Relaxed structures: Pm-3m NiAl(110) on Im-3m V(110)

6 cells of NiAl(110) on 11 of V(110), with [1-11] along [1-13]; the film is strained by −0.2% and −0.2% in the plane and +0.2% along its normal. The learned potential PET-MAD placed the film on the substrate, for up to three pairs of terminations. DFT then relaxed up to 6 Å on each side of the interface, with the rest of the substrate held and the rest of the film rigid, and the same atoms of each slab alone.

The interface (36 Al, 36 Ni and 66 V atoms), relaxed in r2SCAN+rVV10:
138
Lattice="0.8599 4.8645 0 -13.7589 2.4322 0 0 0 35.84" pbc="T T F"
V -4.297 1.204 6.583
V -1.717 1.204 6.583
V -12.896 3.636 6.583
V -10.317 3.636 6.583
V -7.737 3.636 6.583
V -5.157 3.636 6.583
V -2.577 3.636 6.583
V 0.003 3.636 6.583
V -11.177 6.069 6.583
V -8.597 6.069 6.583
V -6.017 6.069 6.583
V -11.178 2.423 8.548
V -8.599 2.423 8.548
V -6.019 2.423 8.548
V -3.439 2.423 8.548
V -0.859 2.423 8.548
V -12.038 4.855 8.548
V -9.459 4.855 8.548
V -6.879 4.855 8.548
V -4.299 4.855 8.548
V -1.719 4.855 8.548
V -12.898 7.288 8.548
V -4.3 1.214 10.683
V -1.721 1.214 10.683
V -12.9 3.647 10.683
V -10.32 3.647 10.683
V -7.74 3.647 10.683
V -5.16 3.647 10.683
V -2.58 3.647 10.683
V -0.001 3.647 10.683
V -11.18 6.079 10.683
V -8.6 6.079 10.683
V -6.02 6.079 10.683
V -13.747 2.446 12.747
V -3.443 2.4 12.738
V -12.034 4.9 12.738
V -1.73 4.853 12.747
V -8.595 2.439 12.805
V -6.017 2.397 12.779
V -0.859 2.433 12.754
V -11.166 2.474 12.752
V -4.312 4.824 12.752
V -9.46 4.902 12.779
V -6.882 4.859 12.805
V -4.315 1.094 14.82
V -1.727 1.194 14.842
V -2.568 3.587 14.83
V -12.906 3.715 14.83
V 0.012 3.676 14.841
V -11.159 6.208 14.82
V -5.167 3.525 14.855
V -7.737 3.651 14.912
V -10.308 3.777 14.854
V -6.035 5.989 14.897
V -8.579 6.177 14.896
V -5.92 2.14 16.915
V -0.857 2.436 16.944
V -13.736 2.474 16.9
V -11.15 2.744 16.863
V -4.322 4.561 16.863
V -1.737 4.83 16.9
V -9.553 5.165 16.915
V -3.393 2.286 16.98
V -8.518 2.613 17.001
V -6.954 4.691 17.001
V -12.081 5.019 16.98
Al -4.595 0.865 19.095
Ni -2.09 1.05 19.068
Ni -9.306 2.004 19.112
Ni -4.479 3.314 19.098
Al -2.016 3.48 19.139
Al -13.458 3.825 19.139
Ni 0.375 3.823 19.068
Ni -10.994 3.992 19.098
Ni -6.168 5.303 19.112
Al -10.878 6.441 19.095
Al -6.793 2.789 19.237
Al -8.68 4.517 19.237
Al -3.286 2.114 21.122
Ni -0.857 2.437 21.127
Ni -12.587 2.743 21.127
Ni -2.885 4.564 21.126
Al -0.427 4.869 21.143
Al -12.186 5.193 21.122
Ni -5.714 1.722 21.183
Al -10.171 3.15 21.193
Al -5.301 4.158 21.193
Ni -9.759 5.585 21.183
Al -7.306 6.086 21.182
Ni -7.736 3.654 21.279
Ni -2.284 1.042 23.153
Al 0.146 1.405 23.169
Ni -9.17 2.216 23.217
Al -6.72 2.648 23.226
Ni -4.292 3.066 23.185
Al -1.859 3.469 23.169
Ni 0.57 3.833 23.152
Ni -11.18 4.241 23.186
Al -8.752 4.66 23.226
Ni -6.303 5.091 23.217
Al -3.854 5.504 23.194
Al -10.758 6.667 23.194
Ni -5.729 1.627 25.224
Al -3.293 2.032 25.216
Ni -0.856 2.437 25.224
Ni -12.609 2.843 25.224
Al -10.173 3.248 25.216
Ni -7.736 3.653 25.224
Al -5.3 4.059 25.216
Ni -2.863 4.464 25.224
Al -0.427 4.87 25.216
Al -12.179 5.275 25.216
Ni -9.742 5.68 25.224
Al -7.306 6.086 25.216
Ni -2.29 1.02 27.195
Al 0.146 1.425 27.249
Ni -9.169 2.236 27.195
Al -6.733 2.641 27.249
Ni -4.296 3.046 27.195
Al -1.86 3.452 27.249
Ni 0.577 3.857 27.195
Ni -11.175 4.263 27.195
Al -8.739 4.668 27.249
Ni -6.303 5.073 27.195
Al -3.866 5.479 27.249
Al -10.746 6.695 27.249
Ni -5.726 1.631 29.173
Ni -0.854 2.441 29.173
Ni -12.606 2.847 29.173
Ni -7.733 3.658 29.173
Ni -2.86 4.468 29.173
Ni -9.739 5.684 29.173
Al -3.291 2.036 29.314
Al -10.17 3.252 29.314
Al -5.297 4.063 29.314
Al -0.425 4.873 29.314
Al -12.177 5.279 29.314
Al -7.304 6.09 29.314

The strained slab of Pm-3m NiAl(110) alone (36 Al and 36 Ni atoms), relaxed in r2SCAN+rVV10:
72
Lattice="0.8599 4.8645 0 -13.7589 2.4322 0 0 0 24" pbc="T T F"
Al 0.148 1.424 6.847
Al -6.731 2.64 6.847
Al -1.858 3.451 6.847
Al -8.738 4.667 6.847
Al -3.865 5.477 6.847
Al -10.744 6.694 6.847
Ni -2.288 1.018 7.043
Ni -9.168 2.235 7.043
Ni -4.295 3.045 7.043
Ni 0.578 3.856 7.043
Ni -11.174 4.261 7.043
Ni -6.301 5.072 7.043
Ni -5.728 1.626 8.969
Al -3.292 2.031 8.955
Ni -0.855 2.437 8.969
Ni -12.608 2.842 8.969
Al -10.171 3.248 8.955
Ni -7.735 3.653 8.969
Al -5.298 4.058 8.955
Ni -2.862 4.464 8.969
Al -0.425 4.869 8.955
Al -12.178 5.275 8.955
Ni -9.741 5.68 8.969
Al -7.305 6.085 8.955
Ni -2.289 1.018 10.97
Al 0.148 1.423 10.984
Ni -9.168 2.234 10.97
Al -6.732 2.639 10.984
Ni -4.295 3.045 10.97
Al -1.859 3.45 10.984
Ni 0.578 3.855 10.97
Ni -11.175 4.261 10.97
Al -8.738 4.666 10.984
Ni -6.302 5.072 10.97
Al -3.865 5.477 10.984
Al -10.745 6.693 10.984
Ni -5.728 1.625 13.012
Al -3.293 2.031 13.004
Ni -0.855 2.436 13.012
Ni -12.608 2.841 13.012
Al -10.172 3.247 13.004
Ni -7.735 3.652 13.012
Al -5.299 4.058 13.004
Ni -2.862 4.463 13.012
Al -0.426 4.869 13.004
Al -12.179 5.274 13.004
Ni -9.741 5.679 13.012
Al -7.306 6.085 13.004
Ni -2.289 1.018 14.982
Al 0.147 1.424 15.037
Ni -9.168 2.235 14.982
Al -6.732 2.64 15.037
Ni -4.295 3.045 14.982
Al -1.859 3.451 15.037
Ni 0.578 3.856 14.982
Ni -11.175 4.261 14.982
Al -8.739 4.667 15.037
Ni -6.302 5.072 14.982
Al -3.866 5.478 15.037
Al -10.745 6.694 15.037
Ni -5.726 1.63 16.961
Ni -0.853 2.44 16.961
Ni -12.605 2.846 16.961
Ni -7.732 3.656 16.961
Ni -2.859 4.467 16.961
Ni -9.739 5.683 16.961
Al -3.29 2.035 17.101
Al -10.17 3.251 17.101
Al -5.297 4.062 17.101
Al -0.424 4.872 17.101
Al -12.176 5.278 17.101
Al -7.303 6.089 17.101
